Relaxed point defects in SnBrCl (Pnma)

Each is one defect in a periodic cell, named by the atoms that it adds and removes. Nearby atoms may have rearranged, and its site needn't be the most stable one. Unless it was free, the lattice is the bulk crystal's, which may come from another functional.

One interstitial Pd atom (Br16Cl16PdSn16, charge +2), loosely relaxed in r2SCAN+rVV10:
49
Lattice="-8.3002 -8.3607 0 8.3002 -8.3607 0 -8.3002 0 9.8171" pbc="T T T"
Pd 2.706 -3.29 0.273
Cl -1.189 -11.471 0.508
Cl -1.155 -7.24 0.511
Cl -1.266 -15.72 0.584
Cl -1.245 -3.084 0.618
Br -4.322 -9.83 1.39
Sn -7.097 -7.267 1.386
Sn 1.266 -7.476 1.494
Sn 1.259 -11.526 1.702
Br 4.166 -9.356 1.711
Br -4.165 -5.218 1.711
Br -3.949 -13.754 1.793
Sn 0.819 -3.18 1.975
Br 0.047 -13.578 3.175
Br 0.089 -9.381 3.171
Sn -2.899 -11.59 3.278
Br 0.003 -5.199 3.342
Sn -2.855 -15.775 3.37
Br -8.225 -9.538 3.381
Sn -3.081 -3.09 3.368
Sn -3.039 -7.133 3.464
Cl -5.348 -11.609 4.334
Cl -5.463 -7.413 4.312
Cl 2.982 -7.345 4.433
Cl -5.475 -3.109 4.367
Cl -2.903 -9.398 5.389
Cl -2.976 -5.285 5.369
Cl -2.831 -13.577 5.484
Cl -11.167 -9.536 5.549
Sn -5.332 -0.935 6.446
Sn -5.329 -13.601 6.523
Sn -5.291 -9.507 6.462
Br -0.083 -7.256 6.474
Sn -5.572 -5.413 6.487
Br -8.26 -7.219 6.631
Br -8.343 -3.093 6.559
Br -8.292 -11.524 6.705
Br -4.234 -7.331 8.04
Sn -9.645 -5.126 8.012
Br -4.122 -11.529 8.131
Sn -1.198 -9.273 8.09
Br -12.398 -7.308 8.109
Br -4.081 -3.278 8.062
Sn -9.466 -13.556 8.251
Sn -9.427 -9.372 8.346
Cl -7.1 -0.844 9.109
Cl -6.864 -5.059 9.213
Cl -7.017 -13.682 9.278
Cl -6.96 -9.376 9.3

One interstitial Pd atom (Br16Cl16PdSn16, charge +4), relaxed in r2SCAN+rVV10:
49
Lattice="-8.3002 -8.3607 0 8.3002 -8.3607 0 -8.3002 0 9.8171" pbc="T T T"
Cl -1.313 -15.682 0.516
Cl -1.433 -11.157 0.54
Cl -1.315 -3.103 0.542
Cl -1.447 -7.661 0.575
Sn -7.137 -7.323 1.458
Sn 1.165 -3.097 1.489
Br -4.092 -13.609 1.694
Br 4.137 -9.401 1.697
Br -4.087 -5.169 1.699
Br -4.335 -9.401 1.834
Sn 1.436 -11.461 1.927
Sn 1.431 -7.313 1.942
Br -0.108 -13.436 3.113
Br -8.248 -9.374 3.158
Br -0.104 -5.348 3.164
Sn -2.879 -15.73 3.261
Sn -2.887 -3.084 3.274
Sn -2.861 -11.67 3.356
Br 0.145 -9.414 3.38
Sn -2.862 -7.15 3.351
Cl 2.887 -7.223 4.351
Cl -5.414 -3.211 4.365
Cl -5.434 -11.764 4.526
Cl -5.452 -7.086 4.495
Cl -11.288 -9.37 5.43
Cl -2.877 -9.392 5.374
Cl -2.769 -13.657 5.472
Cl -2.816 -5.166 5.47
Br -8.455 -11.397 6.43
Sn -5.247 -9.425 6.397
Sn -5.457 -1.045 6.352
Sn -5.125 -13.497 6.49
Br -8.42 -7.395 6.498
Sn -5.18 -5.373 6.47
Br -0.061 -7.29 6.652
Br -8.345 -3.181 6.683
Sn -9.004 -9.413 7.875
Br -4.123 -11.455 8.095
Sn -1.273 -9.407 8.111
Br -4.149 -7.377 8.103
Br -12.408 -11.194 8.331
Br -12.409 -7.614 8.34
Sn -9.503 -13.751 8.374
Sn -9.506 -5.051 8.424
Cl -6.993 -9.436 9.176
Cl -7.11 -13.492 9.301
Cl -7.113 -1.051 9.328
Cl -7.117 -5.327 9.366
Pd -11.057 -9.407 9.454

One interstitial Pd atom (Br16Cl16PdSn16), relaxed in r2SCAN+rVV10:
49
Lattice="-8.3002 -8.3607 0 8.3002 -8.3607 0 -8.3002 0 9.8171" pbc="T T T"
Cl -1.275 -15.629 0.53
Cl -1.159 -11.488 0.478
Cl -1.185 -7.31 0.482
Cl -1.276 -3.163 0.525
Br -4.526 -9.358 1.366
Sn 1.322 -11.601 1.496
Sn 1.314 -7.193 1.495
Sn -7.111 -7.343 1.577
Sn 1.19 -3.092 1.558
Br -4.123 -13.568 1.708
Br 4.198 -9.377 1.66
Br -4.067 -5.289 1.767
Pd -2.203 -9.41 2.083
Br 0.162 -9.419 3.136
Br 0.087 -13.533 3.176
Br -8.288 -9.405 3.188
Br 0.071 -5.257 3.167
Sn -2.989 -15.675 3.28
Sn -2.98 -3.152 3.293
Sn -2.875 -11.539 3.476
Sn -2.819 -7.318 3.553
Cl -5.362 -11.424 4.347
Cl 2.892 -7.34 4.345
Cl -5.415 -3.093 4.321
Cl -5.327 -7.407 4.387
Cl -11.196 -9.395 5.459
Cl -2.906 -5.022 5.536
Cl -2.88 -13.677 5.555
Cl -2.85 -9.448 5.588
Sn -5.34 -13.592 6.504
Sn -5.347 -9.399 6.52
Sn -5.35 -5.171 6.506
Sn -5.311 -1.038 6.507
Br -8.271 -11.508 6.576
Br -8.283 -7.308 6.563
Br -0.092 -7.334 6.587
Br -8.374 -3.132 6.616
Br -4.2 -11.553 8.144
Br -12.533 -7.314 8.117
Br -4.182 -7.254 8.094
Br -4.222 -3.129 8.144
Sn -9.499 -13.63 8.182
Sn -9.405 -9.427 8.162
Sn -9.518 -5.25 8.179
Sn -1.275 -9.438 8.254
Cl -7.035 -13.633 9.245
Cl -6.989 -9.399 9.218
Cl -7.035 -5.213 9.242
Cl -7.135 -1.042 9.248

One interstitial Pd atom (Br16Cl16PdSn16, charge -2), relaxed in r2SCAN+rVV10:
49
Lattice="-8.3002 -8.3607 0 8.3002 -8.3607 0 -8.3002 0 9.8171" pbc="T T T"
Cl -1.572 -12.255 0.146
Cl -1.249 -15.731 0.476
Cl -1.265 -3.048 0.493
Cl -1.17 -6.902 0.567
Br -4.633 -9.341 1.531
Sn 1.279 -2.963 1.472
Br -4.245 -5.255 1.646
Br -4.193 -13.587 1.693
Sn 0.414 -11.044 1.721
Pd -2.151 -10.291 1.68
Br 4.187 -9.338 1.687
Sn -7.036 -7.143 1.675
Sn 1.865 -6.974 1.865
Sn -2.039 -8.063 2.991
Br -8.255 -9.352 3.197
Br 0.22 -5.165 3.217
Sn -3.033 -3.452 3.186
Sn -2.701 -15.897 3.268
Br -0.066 -13.723 3.323
Br 0.601 -8.973 3.673
Sn -3.01 -11.662 3.776
Cl 3.156 -7.07 4.332
Cl -5.4 -3.166 4.287
Cl -5.468 -11.466 4.375
Cl -5.418 -7.366 4.442
Cl -11.095 -9.357 5.342
Cl -2.936 -5.252 5.3
Cl -2.94 -9.531 5.492
Cl -2.828 -13.424 5.58
Sn -5.418 -5.239 6.266
Sn -5.591 -9.19 6.405
Sn -5.213 -0.979 6.388
Br -8.254 -11.647 6.538
Br 0.105 -7.452 6.504
Br -8.24 -3.054 6.509
Br -8.244 -7.23 6.682
Sn -5.674 -13.392 6.869
Sn -9.562 -13.708 7.823
Br -4.185 -3.063 7.92
Br -4.291 -7.32 8.039
Br -12.445 -7.288 8.064
Sn -9.354 -5.146 8.102
Br -4.362 -11.418 8.205
Sn -1.183 -9.379 8.276
Sn -9.793 -9.198 9.146
Cl -7.068 -13.695 9.161
Cl -6.945 -5.052 9.222
Cl -7.071 -1.04 9.174
Cl -7.202 -9.412 9.413

One interstitial Pd atom (Br16Cl16PdSn16, charge -4), relaxed in r2SCAN+rVV10:
49
Lattice="-8.3002 -8.3607 0 8.3002 -8.3607 0 -8.3002 0 9.8171" pbc="T T T"
Cl -1.395 -11.981 0.371
Cl -1.53 -6.722 0.452
Cl -1.328 -15.818 0.577
Cl -1.324 -3.04 0.573
Sn 1.42 -10.987 1.195
Br -4.124 -13.695 1.622
Br -4.461 -9.444 1.638
Sn -7.162 -7.191 1.574
Br -4.346 -5.108 1.63
Br 3.839 -9.406 1.686
Sn 1.095 -3.249 1.702
Sn 1.537 -7.675 1.812
Pd -0.546 -9.35 2.036
Sn -2.433 -11.024 2.879
Sn -2.541 -7.744 2.902
Br -0.094 -13.648 3.187
Br -8.228 -9.441 3.256
Br -0.098 -5.203 3.266
Sn -2.757 -15.202 3.436
Sn -3.037 -3.493 3.399
Br 0.807 -9.152 4.169
Cl -5.489 -11.61 4.373
Cl -5.546 -7.262 4.381
Cl -5.438 -3.352 4.41
Cl 3.087 -6.978 4.486
Cl -2.903 -9.404 5.242
Cl -2.798 -13.387 5.406
Cl -11.179 -9.457 5.38
Cl -2.979 -5.328 5.395
Sn -5.431 -9.432 6.158
Sn -5.513 -5.404 6.43
Sn -5.414 -13.425 6.458
Br -8.419 -11.777 6.478
Sn -5.166 -1.07 6.485
Br -0.062 -7.347 6.628
Br -8.348 -7.209 6.627
Br -8.218 -3.049 6.582
Sn -9.62 -13.629 8.011
Br -4.092 -11.39 7.982
Br -4.264 -7.437 8.007
Br -12.467 -7.295 8.05
Sn -9.475 -5.187 8.052
Br -4.202 -3.182 8.064
Sn -1.154 -9.419 8.282
Cl -6.954 -9.687 8.724
Cl -7.138 -13.758 9.185
Cl -7.083 -5.17 9.237
Cl -7.065 -1.056 9.266
Sn -9.646 -9.328 9.372

One interstitial Pd atom (Br16Cl16PdSn16, charge -3, atomic moments summing to 0.6 μB), relaxed in r2SCAN+rVV10:
49
Lattice="-8.3002 -8.3607 0 8.3002 -8.3607 0 -8.3002 0 9.8171" pbc="T T T"
Cl -1.642 -12.253 0.065
Cl -1.263 -15.726 0.451
Cl -1.106 -6.882 0.566
Cl -1.289 -3.008 0.565
Sn 0.311 -10.989 1.639
Pd -2.244 -10.252 1.585
Br -4.736 -9.318 1.601
Sn -7.087 -7.1 1.57
Br -4.219 -5.217 1.625
Sn 1.251 -2.926 1.566
Br 4.149 -9.29 1.722
Sn 1.767 -6.912 1.709
Br -4.168 -13.55 1.752
Sn -2.141 -8.082 2.954
Br -8.248 -9.296 3.234
Br 0.209 -5.166 3.238
Sn -3.071 -3.398 3.207
Br -0.095 -13.706 3.292
Sn -2.8 -15.823 3.395
Br 0.555 -8.902 3.556
Sn -2.718 -11.738 3.714
Cl 3.071 -7.07 4.345
Cl -5.446 -3.172 4.28
Cl -5.313 -11.516 4.437
Cl -5.4 -7.327 4.433
Cl -2.918 -5.22 5.291
Cl -11.147 -9.323 5.393
Cl -2.886 -9.43 5.487
Cl -2.835 -13.933 5.91
Sn -5.437 -9.34 6.326
Sn -5.42 -5.352 6.275
Sn -5.298 -1.05 6.428
Br -8.199 -11.591 6.49
Br 0.139 -7.525 6.523
Br -8.31 -3.057 6.454
Sn -5.416 -13.519 6.749
Br -8.099 -7.123 6.692
Sn -9.439 -13.66 7.763
Br -4.2 -3.018 7.948
Br -4.249 -7.311 8.044
Sn -9.355 -5.132 8.083
Br -4.255 -11.433 8.159
Sn -1.243 -9.368 8.306
Br -12.647 -7.451 8.289
Sn -9.827 -9.166 9.04
Cl -7.063 -13.632 9.154
Cl -7.125 -1.101 9.189
Cl -6.878 -4.981 9.271
Cl -7.188 -9.364 9.379

One interstitial Pd atom (Br16Cl16PdSn16, charge -1, atomic moments summing to 0.7 μB), loosely relaxed in r2SCAN+rVV10:
49
Lattice="-8.3002 -8.3607 0 8.3002 -8.3607 0 -8.3002 0 9.8171" pbc="T T T"
Cl -1.181 -15.618 0.497
Cl -1.24 -11.489 0.495
Cl -1.224 -7.237 0.529
Cl -1.248 -3.213 0.472
Pd 3.089 -3.83 0.585
Br -4.168 -8.884 1.562
Sn 1.218 -7.369 1.583
Sn -7.086 -7.213 1.591
Br 4.248 -5.948 1.6
Sn 1.181 -11.476 1.651
Br 4.264 -9.508 1.747
Br -4.092 -5.15 1.745
Sn 1.142 -3.104 2.06
Sn -3.532 -11.472 2.481
Br 0.006 -13.497 3.224
Br -0.028 -9.425 3.193
Br 0.081 -5.446 3.337
Sn -2.933 -3.156 3.281
Br -8.322 -8.996 3.363
Sn -2.858 -7.3 3.425
Sn -2.819 -15.778 3.587
Cl -5.557 -11.394 4.394
Cl -5.358 -7.228 4.407
Cl -5.368 -3.111 4.393
Cl 2.908 -7.481 4.463
Cl -2.94 -13.529 5.333
Cl -2.893 -9.388 5.368
Cl -2.873 -5.182 5.514
Cl -11.208 -9.479 5.604
Sn -5.286 -13.563 6.427
Sn -5.251 -9.379 6.437
Sn -5.329 -5.268 6.478
Sn -5.395 -0.993 6.545
Br -8.342 -11.435 6.584
Br -8.343 -7.293 6.583
Br -0.005 -7.33 6.619
Br -8.304 -3.098 6.642
Br -4.137 -11.499 8.043
Br -4.14 -7.317 8.073
Br -12.505 -7.239 8.075
Br -4.069 -3.149 8.14
Sn -9.424 -13.579 8.204
Sn -9.433 -9.344 8.185
Sn -1.133 -9.411 8.311
Sn -9.497 -5.152 8.264
Cl -7.001 -13.497 9.236
Cl -7.025 -5.327 9.188
Cl -7.01 -9.415 9.258
Cl -7.042 -0.996 9.325

One interstitial Pd atom (Br16Cl16PdSn16, charge +1, atomic moments summing to 0.9 μB), relaxed in r2SCAN+rVV10:
49
Lattice="-8.3002 -8.3607 0 8.3002 -8.3607 0 -8.3002 0 9.8171" pbc="T T T"
Cl -1.288 -15.628 0.528
Cl -1.177 -11.413 0.514
Cl -1.18 -7.359 0.499
Cl -1.288 -3.167 0.526
Br -4.378 -9.383 1.357
Sn 1.309 -11.59 1.511
Sn 1.311 -7.199 1.502
Sn -7.162 -7.336 1.567
Sn 1.138 -3.104 1.567
Br -4.091 -13.532 1.731
Br 4.225 -9.388 1.688
Br -4.056 -5.314 1.747
Pd -2.046 -9.389 2.173
Br 0.051 -13.514 3.166
Br -8.321 -9.406 3.188
Br 0.242 -9.41 3.226
Br 0.036 -5.285 3.166
Sn -2.946 -15.694 3.299
Sn -2.938 -3.116 3.297
Sn -3.027 -11.567 3.467
Sn -3.015 -7.246 3.498
Cl -5.429 -11.402 4.336
Cl -5.372 -3.133 4.335
Cl -5.405 -7.427 4.353
Cl 2.926 -7.325 4.355
Cl -11.171 -9.407 5.423
Cl -2.903 -5.264 5.428
Cl -2.892 -13.504 5.457
Cl -2.89 -9.424 5.622
Sn -5.373 -13.581 6.529
Br -8.305 -7.276 6.54
Sn -5.39 -5.201 6.543
Sn -5.298 -1.042 6.458
Br -8.3 -11.534 6.557
Sn -5.338 -9.409 6.619
Br -0.055 -7.326 6.602
Br -8.333 -3.135 6.623
Br -12.472 -7.283 8.049
Sn -9.397 -9.414 8.126
Br -4.2 -7.255 8.149
Br -4.164 -3.175 8.06
Sn -9.489 -13.635 8.174
Br -4.206 -11.561 8.184
Sn -1.233 -9.432 8.235
Sn -9.509 -5.23 8.171
Cl -6.991 -9.399 9.228
Cl -7.043 -5.215 9.246
Cl -7.045 -13.618 9.255
Cl -7.091 -1.046 9.267

One interstitial Pd atom (Br16Cl16PdSn16, charge +3, atomic moments summing to 0.9 μB), relaxed in r2SCAN+rVV10:
49
Lattice="-8.3002 -8.3607 0 8.3002 -8.3607 0 -8.3002 0 9.8171" pbc="T T T"
Cl -1.298 -15.648 0.525
Cl -1.315 -3.133 0.532
Cl -1.295 -11.332 0.628
Cl -1.386 -7.581 0.578
Sn -7.124 -7.32 1.496
Sn 1.159 -3.116 1.49
Br -4.098 -13.597 1.695
Br 4.118 -9.393 1.685
Br -4.071 -5.21 1.719
Sn 1.242 -11.493 1.806
Br -4.245 -9.379 1.795
Sn 1.373 -7.341 1.893
Br -8.264 -9.38 3.139
Br -0.028 -13.54 3.222
Br -0.072 -5.322 3.183
Sn -2.931 -15.738 3.294
Sn -2.813 -7.142 3.35
Sn -2.987 -3.075 3.318
Sn -2.879 -11.685 3.371
Br 0.103 -9.41 3.358
Cl 2.867 -7.264 4.343
Cl -5.396 -11.626 4.433
Cl -5.386 -7.191 4.447
Cl -5.42 -3.187 4.376
Cl -2.835 -9.404 5.417
Cl -2.848 -13.659 5.468
Cl -11.253 -9.346 5.468
Cl -2.843 -5.159 5.481
Br -8.412 -11.401 6.424
Sn -5.211 -9.447 6.415
Sn -5.256 -5.39 6.399
Sn -5.249 -13.511 6.474
Br -8.363 -7.381 6.469
Sn -5.402 -1.014 6.51
Br -0.066 -7.288 6.662
Br -8.372 -3.173 6.67
Sn -9.031 -9.398 7.849
Br -4.124 -11.511 8.104
Sn -1.276 -9.4 8.118
Br -4.142 -7.342 8.097
Br -12.345 -11.18 8.337
Br -12.502 -7.449 8.254
Sn -9.519 -13.722 8.397
Sn -9.523 -5.058 8.4
Cl -6.998 -9.432 9.17
Cl -7.088 -13.514 9.293
Cl -7.108 -5.306 9.339
Cl -7.105 -1.066 9.312
Pd -10.993 -9.373 9.499
